Relaxed structures from a DFT study of NbF5 adsorbed on hydroxylated α-Al2O3(0001), with 15.3 bridging OH per nm²

They can include metastable forms and reference structures, such as a clean host or a free molecule. Learned potentials proposed many of the starting structures, and made any amorphous part.

The free adsorbate (5 F and 1 Nb atoms), relaxed in r2SCAN+rVV10:
6
pbc="F F F"
Nb 0 0 0
F -0.652 0.68 1.618
F 0.654 -0.681 -1.616
F -0.357 -1.71 0.575
F 1.638 0.763 0.34
F -1.282 0.948 -0.916

A slab (49 Al, 5 F, 21 H, 1 Nb and 84 O atoms), relaxed in r2SCAN+rVV10 with the first 35 atoms held:
160
Lattice="12.5758 0 0 -6.2879 10.891 0 0 0 28" pbc="T T F"
Al 0.001 0 5
Al 8.085 1.556 5
Al 3.594 3.112 5
Al -0.897 4.668 5
Al 7.187 6.224 5
Al 2.696 7.78 5
Al -1.796 9.335 5
O 11.002 0.59 5.137
O 1.299 1.069 5.137
O 3.871 1.453 5.137
O 6.511 2.146 5.137
O 9.383 2.625 5.137
O -0.621 3.009 5.137
O 2.019 3.702 5.137
O 4.892 4.181 5.137
O 7.464 4.565 5.137
O -2.472 5.258 5.137
O 0.401 5.737 5.137
O 2.972 6.121 5.137
O 5.612 6.814 5.137
O -4.091 7.293 5.137
O -1.519 7.677 5.137
O 1.121 8.369 5.137
O 3.994 8.848 5.137
O 6.565 9.233 5.137
O -3.37 9.925 5.137
O -0.498 10.404 5.137
O 2.074 10.789 5.137
Al 5.391 1.038 6.002
Al 0.899 2.594 6.002
Al 8.984 4.149 6.002
Al 4.492 5.705 6.002
Al 0.001 7.261 6.002
Al -4.49 8.817 6.002
Al 3.594 10.373 6.002
Al 2.698 0.519 6.281
Al 10.78 2.075 6.28
Al 6.287 3.632 6.278
Al 1.798 5.188 6.283
Al -2.693 6.744 6.279
Al 5.39 8.297 6.283
Al 0.899 9.852 6.281
O 4.278 0.062 7.279
O 6.789 0.557 7.274
O 9.603 0.934 7.288
O -0.214 1.617 7.288
O 2.294 2.109 7.283
O 5.105 2.486 7.276
O 7.863 3.179 7.271
O 10.383 3.67 7.276
O 0.611 4.04 7.281
O 3.377 4.732 7.277
O 5.89 5.228 7.275
O 8.697 5.602 7.277
O -1.114 6.288 7.276
O 1.401 6.781 7.278
O 4.209 7.158 7.277
O 6.971 7.848 7.28
O -3.091 8.337 7.275
O -0.281 8.71 7.277
O 2.481 9.402 7.28
O 4.992 9.905 7.292
O -4.771 10.273 7.285
Al 8.074 1.556 8.141
Al -0.9 4.671 8.149
Al 0.011 -0.001 8.155
Al 3.596 3.11 8.152
Al 7.181 6.226 8.152
Al 2.698 7.779 8.155
Al -1.791 9.329 8.152
Al 5.383 1.031 8.613
Al 0.902 2.594 8.615
Al 8.969 4.17 8.596
Al 4.489 5.703 8.613
Al 0.004 7.256 8.614
Al -4.486 8.812 8.614
Al 3.594 10.373 8.62
O 9.161 2.53 9.429
O 8.364 0.123 9.464
O 11.206 0.513 9.518
O 1.098 0.976 9.514
O 3.866 1.67 9.462
O 6.687 2.027 9.464
O -0.628 3.199 9.472
O 2.212 3.587 9.457
O 4.708 4.07 9.46
O 7.458 4.788 9.459
O -2.282 5.136 9.458
O 0.217 5.617 9.455
O 2.974 6.344 9.461
O 5.798 6.7 9.461
O 8.305 7.182 9.464
O -1.515 7.891 9.461
O 1.309 8.254 9.466
O 3.811 8.743 9.463
O 6.561 9.458 9.454
O -3.175 9.807 9.457
O -0.676 10.292 9.464
Al 10.692 2.108 10.301
Al 2.718 0.503 10.396
Al 6.284 3.626 10.388
Al 1.811 5.184 10.393
Al -2.683 6.728 10.391
Al 5.391 8.287 10.396
Al 0.904 9.845 10.393
Al 8.048 1.566 10.719
Al 3.574 3.127 10.724
Al -0.89 4.677 10.727
Al 7.17 6.24 10.722
Al 2.676 7.795 10.731
Al -1.809 9.343 10.724
Al -6.275 10.869 10.736
O 9.629 1.132 11.546
O -2.001 3.509 11.545
O 0.653 4.204 11.523
O -4.727 10.383 11.537
O 6.945 0.439 11.616
O 2.44 1.995 11.599
O 5.114 2.648 11.562
O 7.664 3.095 11.613
H 8.39 3.74 11.624
O 3.181 4.65 11.619
O 6.037 5.109 11.598
O 8.711 5.748 11.568
O -1.318 6.186 11.625
O 1.542 6.667 11.597
O 4.218 7.323 11.567
O 6.763 7.756 11.618
O -2.932 8.206 11.605
O -0.268 8.873 11.567
O 2.279 9.323 11.622
O 5.129 9.782 11.563
H 3.036 9.931 11.644
O -2.209 10.867 11.62
H 4.829 0.592 11.66
H 3.937 5.26 11.651
H -0.561 6.795 11.667
H 7.503 8.385 11.658
H 0.562 2.066 11.755
O -0.192 1.462 11.994
H -2.559 7.942 12.45
H 7.322 0.163 12.455
H 9.718 1.437 12.453
H 2.742 1.724 12.471
H 5.275 2.873 12.478
H 10.613 3.348 12.489
H 0.81 4.275 12.465
H 6.389 4.843 12.45
H 8.865 6.022 12.473
H 1.866 6.378 12.453
H 4.403 7.532 12.482
H -0.103 9.109 12.479
H 5.338 9.586 12.479
H -4.514 10.546 12.459
F 1.572 0.801 14.047
F 10.565 2.11 13.985
F 0.433 3.229 14.024
Nb -0.212 1.452 14.109
F 5.43 10.567 14.082
F -0.237 1.504 15.964

A slab (49 Al, 5 F, 21 H, 1 Nb and 84 O atoms), relaxed in r2SCAN+rVV10 with the first 35 atoms held:
160
Lattice="12.5758 0 0 -6.2879 10.891 0 0 0 28" pbc="T T F"
Al 0.001 0 5
Al 8.085 1.556 5
Al 3.594 3.112 5
Al -0.897 4.668 5
Al 7.187 6.224 5
Al 2.696 7.78 5
Al -1.796 9.335 5
O 11.002 0.59 5.137
O 1.299 1.069 5.137
O 3.871 1.453 5.137
O 6.511 2.146 5.137
O 9.383 2.625 5.137
O -0.621 3.009 5.137
O 2.019 3.702 5.137
O 4.892 4.181 5.137
O 7.464 4.565 5.137
O -2.472 5.258 5.137
O 0.401 5.737 5.137
O 2.972 6.121 5.137
O 5.612 6.814 5.137
O -4.091 7.293 5.137
O -1.519 7.677 5.137
O 1.121 8.369 5.137
O 3.994 8.848 5.137
O 6.565 9.233 5.137
O -3.37 9.925 5.137
O -0.498 10.404 5.137
O 2.074 10.789 5.137
Al 5.391 1.038 6.002
Al 0.899 2.594 6.002
Al 8.984 4.149 6.002
Al 4.492 5.705 6.002
Al 0.001 7.261 6.002
Al -4.49 8.817 6.002
Al 3.594 10.373 6.002
Al 2.696 0.519 6.28
Al 10.778 2.075 6.278
Al 6.289 3.632 6.282
Al 1.798 5.188 6.279
Al -2.695 6.741 6.283
Al 5.391 8.296 6.281
Al 0.901 9.854 6.281
O 4.277 0.061 7.288
O 6.785 0.553 7.283
O 9.596 0.93 7.276
O -0.222 1.623 7.271
O 2.298 2.114 7.276
O 5.103 2.484 7.281
O 7.869 3.176 7.278
O 10.381 3.672 7.275
O 0.612 4.046 7.277
O 3.377 4.732 7.276
O 5.892 5.226 7.277
O 8.7 5.602 7.276
O -1.114 6.292 7.28
O 1.4 6.781 7.275
O 4.21 7.154 7.277
O 6.973 7.847 7.28
O -3.092 8.349 7.292
O -0.28 8.717 7.285
O 2.481 9.397 7.279
O 4.992 9.892 7.274
O -4.769 10.27 7.288
Al 12.565 0 8.141
Al 3.592 3.115 8.149
Al 8.087 1.554 8.152
Al -0.904 4.67 8.152
Al 7.19 6.223 8.155
Al 2.7 7.773 8.152
Al -1.785 9.334 8.156
Al 5.394 1.038 8.615
Al 0.885 2.614 8.596
Al 8.98 4.147 8.612
Al 4.495 5.701 8.614
Al 0.005 7.256 8.614
Al -4.49 8.817 8.62
Al 3.586 10.366 8.613
O 1.076 0.974 9.429
O 8.358 0.114 9.462
O 11.178 0.471 9.464
O 3.863 1.643 9.472
O 6.703 2.031 9.457
O 9.199 2.514 9.46
O -0.626 3.232 9.459
O 2.21 3.58 9.458
O 4.708 4.061 9.455
O 7.465 4.789 9.461
O -2.286 5.145 9.461
O 0.22 5.626 9.464
O 2.976 6.335 9.461
O 5.801 6.698 9.466
O 8.302 7.187 9.463
O -1.524 7.902 9.454
O 1.316 8.251 9.457
O 3.815 8.736 9.464
O 6.567 9.458 9.463
O -3.167 9.848 9.518
O -0.698 10.31 9.514
Al 2.608 0.552 10.302
Al 10.776 2.07 10.388
Al 6.302 3.628 10.394
Al 1.808 5.172 10.391
Al -2.694 6.731 10.396
Al 5.396 8.289 10.393
Al 0.921 9.838 10.396
Al 12.539 0.01 10.719
Al 8.065 1.571 10.724
Al 3.601 3.121 10.727
Al -0.915 4.684 10.722
Al 7.167 6.239 10.731
Al 2.683 7.786 10.724
Al -1.784 9.313 10.737
O 2.491 1.952 11.545
O 5.145 2.648 11.523
O -0.236 8.826 11.537
O -4.743 10.467 11.544
O 6.931 0.439 11.599
O 9.605 1.092 11.562
O -0.421 1.539 11.612
H 0.305 2.184 11.624
O 7.672 3.094 11.619
O -2.048 3.553 11.598
O 0.626 4.191 11.568
O 3.173 4.63 11.625
O 6.033 5.111 11.596
O 8.709 5.767 11.567
O -1.322 6.2 11.618
O 1.559 6.65 11.605
O 4.223 7.317 11.567
O 6.77 7.767 11.622
O -2.955 8.226 11.563
H 7.527 8.376 11.643
O 2.282 9.311 11.619
O 5.148 9.774 11.615
H 8.428 3.704 11.651
H 3.93 5.239 11.667
H -0.582 6.828 11.658
H 3.032 9.928 11.66
H 5.057 0.508 11.756
O -1.988 10.796 11.994
H 1.932 6.386 12.45
H 7.234 0.168 12.471
H 9.767 1.316 12.478
H 2.53 1.792 12.489
H 5.302 2.72 12.465
H -1.696 3.288 12.451
H 0.78 4.465 12.473
H 6.357 4.823 12.453
H 8.894 5.976 12.482
H 4.388 7.553 12.479
H -2.746 8.031 12.48
H -0.022 8.989 12.459
H 5.525 9.499 12.455
H -4.653 10.768 12.454
F 2.477 0.538 13.984
F 4.912 1.676 14.026
F -0.219 10.146 14.047
F -2.639 9.004 14.084
Nb -2.008 10.785 14.11
F -2.033 10.836 15.964
